Relaxed point defects in Ga7AlAs8 (F-43m)

Each is one defect in a periodic cell, named by the atoms that it adds and removes. Nearby atoms may have rearranged, and its site needn't be the most stable one. Unless it was free, the lattice is the bulk crystal's, which may come from another functional.

Fe in place of one Al atom (Al3As32FeGa28, charge -1, atomic moments summing to 3.5 μB), loosely relaxed in r2SCAN:
64
Lattice="0 11.3375 0 -11.3375 0 0 0 0 11.3375" pbc="T T T"
Al -0.003 5.667 0.004
Al -5.667 11.33 0.004
As -7.085 1.413 1.406
As -1.415 1.412 1.414
As -9.921 4.247 1.406
As -4.245 4.252 1.414
As -7.082 7.09 1.414
As -1.412 7.087 1.411
As -9.921 9.919 1.415
As -4.247 9.922 1.412
Ga -8.5 0.002 2.829
Ga -2.834 -0.001 2.834
Ga -11.333 2.833 2.829
Ga -5.682 2.841 2.83
Ga -8.493 5.651 2.829
Ga -2.845 5.696 2.841
Ga -11.335 8.5 2.833
Ga -5.635 8.486 2.841
As -4.252 1.42 4.25
As -7.057 4.277 4.245
As -1.415 4.253 4.243
As -9.914 7.082 4.249
As -7.08 9.917 4.242
As -1.418 9.916 4.249
As -9.924 1.41 4.251
As -4.292 7.038 4.28
Ga -8.483 2.849 5.632
Ga -2.85 8.481 5.64
Ga -2.839 2.847 5.677
Fe -5.685 5.649 5.683
Ga -11.336 5.668 5.668
Ga -8.487 8.495 5.676
Ga -5.667 11.335 5.668
Al -0.003 11.331 5.664
As -7.077 1.428 7.082
As -1.411 1.417 7.083
As -9.904 4.256 7.081
As -4.266 4.271 7.065
As -7.064 7.068 7.067
As -1.419 7.087 7.086
As -9.916 9.923 7.082
As -4.247 9.914 7.084
Ga -8.493 0.005 8.494
Ga -2.832 0.001 8.499
Ga -11.329 2.842 8.493
Ga -5.627 2.84 8.497
Ga -2.837 5.646 8.493
Ga -8.494 5.705 8.498
Ga -11.332 8.503 8.499
Ga -5.687 8.496 8.493
As -9.918 1.417 9.912
As -4.248 1.401 9.934
As -1.407 4.249 9.923
As -7.08 4.252 9.908
As -9.933 7.086 9.933
As -4.247 7.086 9.914
As -7.084 9.927 9.922
As -1.414 9.92 9.918
Ga -11.332 0.001 11.332
Ga -8.496 2.838 11.326
Ga -2.831 2.833 11.333
Ga -5.666 5.668 11.332
Ga -8.501 8.504 11.332
Ga -2.832 8.503 11.334

Fe in place of one Al atom (Al3As32FeGa28, charge +1, atomic moments summing to 3.6 μB), loosely relaxed in r2SCAN:
64
Lattice="0 11.3375 0 -11.3375 0 0 0 0 11.3375" pbc="T T T"
Al -0.002 5.678 0.004
Ga -2.827 8.507 -0.001
Al -5.654 11.331 0.004
As -7.085 1.419 1.412
As -1.413 1.415 1.411
As -9.915 4.247 1.413
As -4.246 4.251 1.406
As -7.084 7.088 1.408
As -1.423 7.084 1.417
As -9.918 9.919 1.41
As -4.248 9.911 1.419
Ga -8.499 0.01 2.828
Ga -11.324 2.834 2.829
Ga -5.64 2.839 2.832
Ga -8.495 5.691 2.833
Ga -2.832 5.671 2.839
Ga -5.664 8.502 2.839
Ga -0.001 8.511 2.824
Ga -2.823 11.334 2.825
As -9.922 1.41 4.249
As -4.246 1.406 4.245
As -1.41 4.247 4.243
As -9.927 7.089 4.245
As -7.088 9.923 4.243
As -1.419 9.914 4.243
As -7.07 4.262 4.262
As -4.305 7.03 4.294
Ga -5.667 0.002 5.665
Ga -8.501 2.833 5.67
Ga -2.821 2.832 5.659
Ga -11.331 5.667 5.665
Fe -5.68 5.651 5.682
Ga -8.5 8.511 5.66
Ga -2.831 8.503 5.665
Al -0.002 11.331 5.664
As -7.083 1.412 7.081
As -1.412 1.417 7.085
As -9.922 4.25 7.082
As -4.27 4.254 7.053
As -7.078 7.062 7.053
As -1.413 7.085 7.079
As -9.917 9.922 7.083
As -4.25 9.921 7.08
Ga -8.498 0.005 8.501
Ga -2.823 0.008 8.505
Ga -11.329 2.835 8.502
Ga -5.662 2.832 8.502
Ga -8.501 5.671 8.502
Ga -2.827 5.682 8.495
Ga -11.325 8.511 8.504
Ga -5.653 8.507 8.495
As -9.917 1.416 9.92
As -4.252 1.41 9.92
As -1.416 4.246 9.911
As -7.081 4.253 9.916
As -9.924 7.081 9.92
As -4.254 7.08 9.913
As -7.088 9.919 9.911
As -1.417 9.916 9.917
Ga -11.329 0.004 11.335
Ga -8.493 2.841 11.334
Ga -2.825 2.833 11.329
Ga -5.667 5.669 11.335
Ga -8.5 8.509 11.328

Fe in place of one Al atom (Al3As32FeGa28, charge -3, atomic moments summing to 2.1 μB), relaxed in r2SCAN:
64
Lattice="0 11.3375 0 -11.3375 0 0 0 0 11.3375" pbc="T T T"
Ga -2.841 2.838 0.005
Al -0.002 5.675 0.001
Ga -8.496 8.494 0.004
Al -5.659 11.331 0.002
As -7.082 1.408 1.4
As -1.413 1.42 1.412
As -9.928 4.252 1.401
As -4.253 4.252 1.424
As -7.082 7.082 1.425
As -1.411 7.094 1.411
As -9.913 9.922 1.413
As -4.238 9.923 1.411
Ga -2.845 0.014 2.845
Ga -0.007 2.837 2.841
Ga -11.321 8.49 2.843
Ga -8.495 11.329 2.841
Ga -5.721 2.851 2.856
Ga -8.482 5.612 2.856
Ga -2.854 5.701 2.852
Ga -5.629 8.478 2.851
As -9.93 1.404 4.242
As -1.41 9.924 4.239
As -4.26 1.437 4.259
As -7.032 4.301 4.296
As -1.426 4.253 4.252
As -9.897 7.075 4.256
As -4.281 7.051 4.279
As -7.081 9.906 4.251
Ga -8.478 2.853 5.609
Ga -2.852 8.479 5.627
Ga -2.858 2.852 5.72
Ga -11.336 5.659 5.675
Fe -5.656 5.676 5.655
Ga -8.482 8.475 5.72
Ga -5.676 11.333 5.674
Al -0.003 11.332 5.66
As -4.297 4.301 7.033
As -7.031 7.037 7.031
As -7.078 1.445 7.076
As -1.401 1.41 7.082
As -9.886 4.256 7.076
As -1.425 7.082 7.08
As -9.926 9.932 7.081
As -4.252 9.907 7.08
Ga -8.491 0.008 8.489
Ga -11.326 2.846 8.489
Ga -5.611 2.852 8.477
Ga -2.856 5.613 8.481
Ga -8.478 5.723 8.477
Ga -5.72 8.476 8.482
Ga -0.007 8.494 8.496
Ga -2.841 11.328 8.494
As -9.907 1.429 9.909
As -4.243 1.404 9.928
As -7.076 4.257 9.886
As -1.401 4.252 9.926
As -9.928 7.091 9.927
As -4.257 7.075 9.896
As -7.082 9.934 9.925
As -1.414 9.921 9.914
Ga -11.333 0.001 11.332
Ga -8.488 2.848 11.327
Ga -5.676 5.66 11.336
Ga -2.845 8.489 11.322

Fe in place of one Al atom (Al3As32FeGa28, charge -2, atomic moments summing to 2.7 μB), loosely relaxed in r2SCAN:
64
Lattice="0 11.3375 0 -11.3375 0 0 0 0 11.3375" pbc="T T T"
Al 0 5.671 0
Al -5.663 11.333 0
As -7.085 1.41 1.403
As -1.416 1.415 1.415
As -9.924 4.249 1.404
As -4.252 4.25 1.425
As -7.084 7.082 1.425
As -1.413 7.086 1.411
As -9.919 9.918 1.416
As -4.248 9.921 1.412
Ga -2.838 0.003 2.837
Ga -11.336 2.838 2.835
Ga -11.332 8.496 2.837
Ga -8.495 11.335 2.835
Ga -5.712 2.852 2.853
Ga -8.48 5.62 2.853
Ga -2.857 5.71 2.856
Ga -5.623 8.475 2.856
As -9.926 1.408 4.249
As -7.084 9.907 4.25
As -1.413 9.921 4.248
As -4.252 1.426 4.252
As -1.425 4.25 4.251
As -7.026 4.306 4.295
As -4.303 7.029 4.302
As -9.908 7.082 4.251
Ga -8.472 2.861 5.61
Ga -2.857 8.474 5.621
Ga -2.852 2.851 5.711
Ga -11.335 5.668 5.667
Fe -5.67 5.663 5.668
Ga -8.481 8.479 5.711
Ga -5.668 11.336 5.667
Al -0.001 11.333 5.662
As -4.296 4.306 7.025
As -7.026 7.037 7.025
As -7.08 1.434 7.08
As -1.403 1.409 7.085
As -9.899 4.255 7.079
As -1.426 7.084 7.085
As -9.924 9.93 7.084
As -4.25 9.907 7.083
Ga -8.491 0.007 8.492
Ga -11.327 2.845 8.491
Ga -5.61 2.861 8.471
Ga -2.853 5.619 8.479
Ga -8.473 5.725 8.471
Ga -11.336 8.499 8.495
Ga -5.713 8.479 8.479
Ga -2.837 11.335 8.496
As -9.915 1.42 9.913
As -4.25 1.408 9.927
As -1.405 4.249 9.925
As -7.08 4.255 9.898
As -9.926 7.085 9.927
As -4.251 7.082 9.905
As -7.084 9.929 9.924
As -1.416 9.918 9.918
Ga -11.332 0.002 11.332
Ga -8.491 2.843 11.325
Ga -2.837 2.839 11.336
Ga -5.667 5.667 11.333
Ga -8.495 8.499 11.336
Ga -2.838 8.497 11.33

Fe in place of one Al atom (Al3As32FeGa28, atomic moments summing to 4.3 μB), relaxed in r2SCAN:
64
Lattice="0 11.3375 0 -11.3375 0 0 0 0 11.3375" pbc="T T T"
Al -0.004 5.67 0.004
Al -5.663 11.329 0.004
As -7.084 1.418 1.41
As -1.414 1.415 1.411
As -9.916 4.249 1.412
As -4.247 4.251 1.409
As -7.083 7.087 1.409
As -1.418 7.087 1.418
As -9.918 9.92 1.411
As -4.246 9.915 1.418
Ga -8.502 0.004 2.826
Ga -2.828 -0.001 2.828
Ga -11.33 2.831 2.827
Ga -5.661 2.836 2.829
Ga -8.497 5.672 2.83
Ga -2.836 5.67 2.835
Ga -11.335 8.505 2.827
Ga -5.664 8.498 2.835
As -9.925 1.408 4.249
As -4.248 1.414 4.249
As -1.409 4.25 4.246
As -9.92 7.085 4.249
As -7.084 9.925 4.246
As -1.419 9.914 4.245
As -7.071 4.262 4.254
As -4.287 7.048 4.285
Ga -5.666 0 5.667
Ga -8.501 2.832 5.655
Ga -2.829 2.836 5.661
Ga -11.334 5.668 5.667
Fe -5.678 5.655 5.675
Ga -8.497 8.504 5.661
Ga -2.836 8.498 5.663
Al -0.004 11.329 5.661
As -7.081 1.419 7.081
As -1.41 1.418 7.083
As -9.915 4.253 7.081
As -4.257 4.263 7.069
As -7.07 7.075 7.069
As -1.41 7.088 7.084
As -9.916 9.923 7.082
As -4.246 9.923 7.084
Ga -8.498 0.004 8.497
Ga -2.827 0.005 8.501
Ga -11.33 2.837 8.497
Ga -5.655 2.832 8.501
Ga -8.501 5.677 8.501
Ga -2.83 5.671 8.497
Ga -11.329 8.507 8.502
Ga -5.663 8.503 8.496
As -9.918 1.416 9.916
As -4.251 1.408 9.926
As -1.412 4.25 9.916
As -7.08 4.252 9.915
As -9.925 7.083 9.925
As -4.248 7.086 9.918
As -7.083 9.923 9.915
As -1.413 9.921 9.918
Ga -11.333 0.001 11.332
Ga -8.498 2.836 11.329
Ga -2.829 2.832 11.329
Ga -5.666 5.668 11.332
Ga -8.501 8.506 11.329
Ga -2.828 8.505 11.335
